Relaxed structures: Fm-3m Co2FeAl(111) on P63/mmc Lu(0001)

3 cells of Co2FeAl(111) on 4 of Lu(0001), with [11-2] along [11-20]; the film is strained by +1.3% and +1.3% in the plane and −1.4% along its normal. The learned potential PET-MAD placed the film on the substrate, for up to three pairs of terminations. DFT then relaxed up to 6 Å on each side of the interface, with the rest of the substrate held and the rest of the film rigid, and the same atoms of each slab alone.

The interface (12 Al, 24 Co, 12 Fe and 20 Lu atoms), relaxed in r2SCAN+rVV10:
68
Lattice="6.9997 0 0 -3.4998 6.0619 0 0 0 38.4" pbc="T T F"
Lu 1.747 1 6.944
Lu 5.247 1 6.944
Lu -0.003 4.031 6.944
Lu 3.497 4.031 6.944
Lu -0.003 2.021 9.57
Lu 3.497 2.021 9.57
Lu -1.753 5.052 9.57
Lu 1.747 5.052 9.57
Lu 1.75 1.01 12.284
Lu 5.25 1.01 12.284
Lu 0 4.041 12.284
Lu 3.5 4.041 12.284
Lu 0.058 1.991 14.981
Lu 3.497 2.025 15.016
Lu -1.813 5.019 14.982
Lu 1.745 5.126 14.98
Lu 0 4.051 17.601
Lu 1.972 0.594 17.997
Lu 5.506 1.424 17.995
Lu 3.02 4.072 17.995
Co 1.067 2.186 19.462
Co -2.152 4.058 19.461
Co 1.082 5.912 19.462
Fe -0.001 0.011 20.192
Fe 3.498 2.032 20.172
Fe -0.001 4.054 20.281
Co 2.313 0.052 20.905
Co 5.806 1.996 20.904
Co 2.377 4.047 20.904
Al 4.661 0.001 21.84
Al 1.158 2.041 21.84
Al -2.323 4.053 21.84
Co -0.002 0.01 22.602
Co 3.498 2.031 22.598
Co -0.002 4.051 22.649
Fe 2.328 0.016 23.412
Fe 5.827 2.026 23.413
Fe 2.337 4.051 23.413
Co 4.664 0.01 24.237
Co 1.165 2.031 24.238
Co -2.336 4.052 24.238
Al -0.003 0.009 25.057
Al 3.497 2.03 25.057
Al -0.003 4.051 25.057
Co 2.33 0.009 25.86
Co -1.169 2.03 25.86
Co 2.33 4.051 25.86
Fe 4.664 0.009 26.663
Fe 1.164 2.03 26.663
Fe -2.336 4.051 26.663
Co -0.003 0.009 27.466
Co 3.497 2.03 27.466
Co -0.003 4.051 27.466
Al 2.33 0.009 28.27
Al -1.169 2.03 28.27
Al 2.33 4.051 28.27
Co 4.664 0.009 29.073
Co 1.164 2.03 29.073
Co -2.336 4.051 29.073
Fe -0.003 0.009 29.876
Fe 3.497 2.03 29.876
Fe -0.003 4.051 29.876
Co 2.33 0.009 30.679
Co -1.169 2.03 30.679
Co 2.33 4.051 30.679
Al 4.664 0.009 31.483
Al 1.164 2.03 31.483
Al -2.336 4.051 31.483

The strained slab of Fm-3m Co2FeAl(111) alone (12 Al, 24 Co and 12 Fe atoms), relaxed in r2SCAN+rVV10:
48
Lattice="6.9997 0 0 -3.4998 6.0619 0 0 0 25.6" pbc="T T F"
Co 4.665 0.016 6.79
Co 1.165 2.037 6.79
Co -2.335 4.058 6.79
Fe -0.001 0.017 7.607
Fe 3.498 2.037 7.607
Fe -0.001 4.058 7.607
Co 2.332 0.016 8.222
Co -1.168 2.037 8.222
Co 2.332 4.057 8.222
Al 4.665 0.016 9.157
Al 1.165 2.036 9.157
Al -2.335 4.057 9.157
Co -0.003 0.015 9.955
Co 3.497 2.035 9.955
Co -0.003 4.056 9.955
Fe 2.331 0.015 10.759
Fe -1.169 2.035 10.759
Fe 2.331 4.056 10.759
Co 4.664 0.015 11.569
Co 1.164 2.036 11.569
Co -2.336 4.056 11.569
Al -0.003 0.014 12.398
Al 3.497 2.035 12.398
Al -0.003 4.056 12.398
Co 2.331 0.014 13.202
Co -1.169 2.035 13.202
Co 2.331 4.056 13.202
Fe 4.664 0.014 14.005
Fe 1.164 2.035 14.005
Fe -2.336 4.056 14.005
Co -0.003 0.014 14.808
Co 3.497 2.035 14.808
Co -0.003 4.056 14.808
Al 2.331 0.014 15.611
Al -1.169 2.035 15.611
Al 2.331 4.056 15.611
Co 4.664 0.014 16.415
Co 1.164 2.035 16.415
Co -2.336 4.056 16.415
Fe -0.003 0.014 17.218
Fe 3.497 2.035 17.218
Fe -0.003 4.056 17.218
Co 2.331 0.014 18.021
Co -1.169 2.035 18.021
Co 2.331 4.056 18.021
Al 4.664 0.014 18.824
Al 1.164 2.035 18.824
Al -2.336 4.056 18.824

The strained slab of Fm-3m Co2FeAl(111) alone (12 Al, 24 Co and 12 Fe atoms), relaxed in r2SCAN+rVV10:
48
Lattice="6.9997 0 0 -3.4998 6.0619 0 0 0 25.6" pbc="T T F"
Al 2.327 0.031 6.811
Al -1.173 2.051 6.811
Al 2.327 4.072 6.811
Co 4.66 0.03 7.584
Co 1.16 2.051 7.584
Co -2.34 4.071 7.584
Fe -0.006 0.031 8.248
Fe 3.494 2.051 8.248
Fe -0.006 4.072 8.248
Co 2.327 0.031 9.184
Co -1.173 2.052 9.184
Co 2.327 4.072 9.184
Al 4.66 0.03 9.97
Al 1.16 2.051 9.97
Al -2.34 4.071 9.97
Co -0.006 0.03 10.758
Co 3.494 2.051 10.758
Co -0.006 4.072 10.758
Fe 2.327 0.031 11.573
Fe -1.173 2.052 11.573
Fe 2.327 4.072 11.573
Co 4.661 0.032 12.398
Co 1.161 2.053 12.398
Co -2.339 4.073 12.398
Al -0.006 0.032 13.202
Al 3.494 2.053 13.202
Al -0.006 4.073 13.202
Co 2.328 0.032 14.005
Co -1.172 2.053 14.005
Co 2.328 4.073 14.005
Fe 4.661 0.032 14.808
Fe 1.161 2.053 14.808
Fe -2.339 4.073 14.808
Co -0.006 0.032 15.611
Co 3.494 2.053 15.611
Co -0.006 4.073 15.611
Al 2.328 0.032 16.415
Al -1.172 2.053 16.415
Al 2.328 4.073 16.415
Co 4.661 0.032 17.218
Co 1.161 2.053 17.218
Co -2.339 4.073 17.218
Fe -0.006 0.032 18.021
Fe 3.494 2.053 18.021
Fe -0.006 4.073 18.021
Co 2.328 0.032 18.824
Co -1.172 2.053 18.824
Co 2.328 4.073 18.824

The strained slab of Fm-3m Co2FeAl(111) alone (12 Al, 24 Co and 12 Fe atoms), relaxed in r2SCAN+rVV10:
48
Lattice="6.9997 0 0 -3.4998 6.0619 0 0 0 25.6" pbc="T T F"
Fe 1.149 0.021 6.832
Fe 4.648 2.041 6.832
Fe 1.148 4.062 6.832
Co 3.482 0.021 7.523
Co -0.018 2.042 7.523
Co 3.482 4.062 7.523
Al 5.815 0.021 8.291
Al 2.315 2.041 8.291
Al -1.185 4.062 8.291
Co 1.149 0.021 9.123
Co 4.648 2.042 9.123
Co 1.148 4.062 9.123
Fe 3.481 0.02 9.977
Fe -0.019 2.04 9.977
Fe 3.481 4.061 9.977
Co 5.814 0.02 10.751
Co 2.314 2.04 10.751
Co -1.185 4.061 10.751
Al 1.147 0.018 11.579
Al 4.647 2.039 11.579
Al 1.147 4.06 11.579
Co 3.481 0.02 12.398
Co -0.019 2.04 12.398
Co 3.481 4.061 12.398
Fe 5.814 0.02 13.202
Fe 2.314 2.04 13.202
Fe -1.185 4.061 13.202
Co 1.148 0.02 14.005
Co 4.648 2.04 14.005
Co 1.148 4.061 14.005
Al 3.481 0.02 14.808
Al -0.019 2.04 14.808
Al 3.481 4.061 14.808
Co 5.814 0.02 15.611
Co 2.314 2.04 15.611
Co -1.185 4.061 15.611
Fe 1.148 0.02 16.415
Fe 4.648 2.04 16.415
Fe 1.148 4.061 16.415
Co 3.481 0.02 17.218
Co -0.019 2.04 17.218
Co 3.481 4.061 17.218
Al 5.814 0.02 18.021
Al 2.314 2.04 18.021
Al -1.185 4.061 18.021
Co 1.148 0.02 18.824
Co 4.648 2.04 18.824
Co 1.148 4.061 18.824
